Relaxed surfaces of ZrS3 (P21/m)

Miller indices refer to the conventional cell with roughly a = 5.1 Å, b = 3.6 Å, c = 9.0 Å, beta = 97.3°. A slab's termination, or an adsorbate's site, needn't be the most stable one. Unless it was free, the lattice is the bulk crystal's, which may come from another functional.

A (001) slab (12 S and 4 Zr atoms), relaxed in r2SCAN+rVV10:
16
Lattice="3.637 0 0 0 5.1471 0 0 0 29.8679" pbc="T T F"
S 2.728 0.835 7.508
S 2.728 2.905 7.506
Zr 0.909 1.87 9.076
S 0.909 4.444 9.974
S 2.728 1.872 10.944
Zr 2.728 4.445 11.841
S 0.909 0.344 13.396
S 0.909 3.422 13.422
S 2.728 1.725 16.446
S 2.728 4.803 16.472
Zr 0.909 0.702 18.027
S 0.909 3.275 18.924
S 2.728 0.703 19.894
Zr 2.728 3.277 20.792
S 0.909 2.242 22.362
S 0.909 4.312 22.36
